Relaxed surfaces of Y4MgN3 (P63/mmc)

Miller indices refer to the conventional cell with roughly a = 3.5 Å, c = 27.7 Å. A slab's termination, or an adsorbate's site, needn't be the most stable one. Unless it was free, the lattice is the bulk crystal's, which may come from another functional.

A (0001) slab (2 Mg, 6 N and 8 Y atoms, net moment 2.7 μB), relaxed in r2SCAN with the first 9 atoms held:
16
Lattice="3.4785 0 0 -1.7392 3.0125 0 0 0 40.4364" pbc="T T F"
Y 1.739 1.004 13.283
N 0 0 14.653
Y 0 2.008 16.023
N 1.739 1.004 17.544
Y 0 0 18.78
Mg 0 2.008 21.656
Y 0 0 24.533
N 1.739 1.004 25.769
Y 0 2.008 27.29
Mg 1.739 1.004 7.738
Y 0 0 10.524
N 0 2.008 11.775
N 0 0 28.654
Y 1.739 1.004 30.025
N 0 2.008 31.551
Y 0 0 32.772

A (10-12) slab (8 Mg, 24 N and 32 Y atoms, net moment 7.7 μB), relaxed in r2SCAN with the first 42 atoms held:
64
Lattice="3.4785 0 0 0 28.6535 0 0 0 31.761" pbc="T T F"
Mg 1.739 19.484 11.954
Y 1.739 10.876 12.156
Y 0 16.461 12.331
Y 0 27.881 12.733
N 0 9.178 12.818
N 1.739 15.041 13.052
Y 1.739 24.992 13.138
Y 1.739 7.759 13.54
Y 0 22.085 13.54
Y 0 13.343 13.714
Mg 0 4.735 13.917
N 1.739 0.503 14.034
N 1.739 11.793 14.408
N 0 26.12 14.408
N 1.739 23.083 14.782
Mg 0 18.851 14.899
Y 0 10.243 15.102
Y 0 1.501 15.276
Y 1.739 15.827 15.276
Y 1.739 27.248 15.678
N 1.739 8.545 15.764
N 0 14.408 15.997
Y 0 24.358 16.083
Y 0 7.125 16.485
Y 1.739 21.452 16.485
Y 1.739 12.71 16.659
Mg 1.739 4.102 16.862
N 0 28.523 16.979
N 0 11.16 17.353
N 1.739 25.486 17.353
N 0 22.449 17.727
Mg 1.739 18.217 17.844
Y 1.739 9.609 18.047
Y 1.739 0.867 18.221
Y 0 15.194 18.221
Y 0 26.614 18.623
N 0 7.912 18.709
N 1.739 13.774 18.943
Y 1.739 23.725 19.028
Y 1.739 6.492 19.43
Y 0 12.077 19.604
Mg 0 3.468 19.807
Y 0 23.497 7.795
N 1.739 24.371 8.901
Mg 0 20.062 9.253
Y 1.739 16.918 9.375
N 0 15.629 10.146
Y 0 25.609 10.316
Y 1.739 22.677 10.616
Y 1.739 13.955 10.882
N 0 12.451 11.524
N 1.739 26.71 11.505
N 0 23.798 11.809
N 1.739 27.808 19.952
N 1.739 10.502 20.237
N 0 24.896 20.256
Y 0 8.998 20.879
Y 0 0.275 21.145
Y 1.739 25.997 21.445
N 1.739 7.324 21.615
Y 0 6.035 22.386
Mg 1.739 2.891 22.508
N 0 27.235 22.86
Y 1.739 28.109 23.966

A (10-13) slab (8 Mg, 24 N and 32 Y atoms, net moment 6.4 μB), relaxed in r2SCAN with the first 32 atoms held:
64
Lattice="3.4785 0 0 1.7392 29.4346 0 0 0 29.4111" pbc="T T F"
N 3.478 22.676 11.852
Mg 3.478 3.582 12.023
Y 1.739 6.628 11.95
N 1.739 13.923 12.194
Y 3.478 12.167 12.682
Y 3.478 0.228 13.051
N 1.739 10.555 13.217
Y 3.478 26.73 13.16
Y 1.739 23.815 13.275
Y 3.478 20.883 13.384
Y 3.478 8.943 13.753
N 1.739 7.188 14.241
Mg 3.478 17.528 14.412
Y 1.739 14.483 14.484
N 1.739 27.869 14.583
N 1.739 21.751 14.719
N 3.478 24.81 14.651
Y 3.478 5.703 14.817
Mg 1.739 2.657 14.89
N 3.478 12.998 15.061
Y 1.739 11.242 15.549
Y 3.478 28.737 15.918
Y 1.739 25.805 16.027
N 3.478 9.63 16.084
Y 3.478 22.89 16.142
Y 1.739 19.958 16.251
Y 1.739 8.018 16.619
N 3.478 6.263 17.108
Mg 1.739 16.604 17.279
Y 3.478 13.558 17.351
N 3.478 26.944 17.45
N 1.739 23.885 17.518
Y 3.478 22.749 7.78
Y 1.739 16.131 8.71
Mg 3.478 19.236 8.987
N 1.739 23.484 8.964
N 3.478 14.791 9.365
Y 1.739 13.044 9.948
N 3.478 11.483 10.446
Y 1.739 21.728 10.546
Y 3.478 24.707 10.504
Y 1.739 9.839 10.971
N 3.478 8.139 11.513
Y 3.478 15.457 11.62
Mg 1.739 18.429 11.608
N 1.739 25.473 11.756
N 3.478 28.735 12.284
N 3.478 20.972 17.476
Mg 3.478 1.749 17.704
Y 1.739 4.727 17.676
N 1.739 12.044 17.79
Y 3.478 10.346 18.33
Y 1.739 27.839 18.794
N 1.739 8.699 18.854
Y 1.739 21.983 18.884
Y 3.478 24.935 18.859
Y 3.478 7.141 19.353
N 1.739 5.392 19.929
Mg 1.739 0.928 20.32
N 3.478 23.006 20.302
N 1.739 25.938 20.348
Y 3.478 4.053 20.588
Y 1.739 23.913 21.55
Y 3.478 26.895 21.614
